Relaxed crystal structures

HfTi2 (Cmcm), no spin, relaxed in r2SCAN:
{"group": "Cmcm", "cell": {"a": 9.208, "b": 5.205, "c": 4.756}, "sites": [["Hf", "4c", 0, 0.3143, 0.25], ["Ti", "8g", 0.1743, 0.8342, 0.25]]}
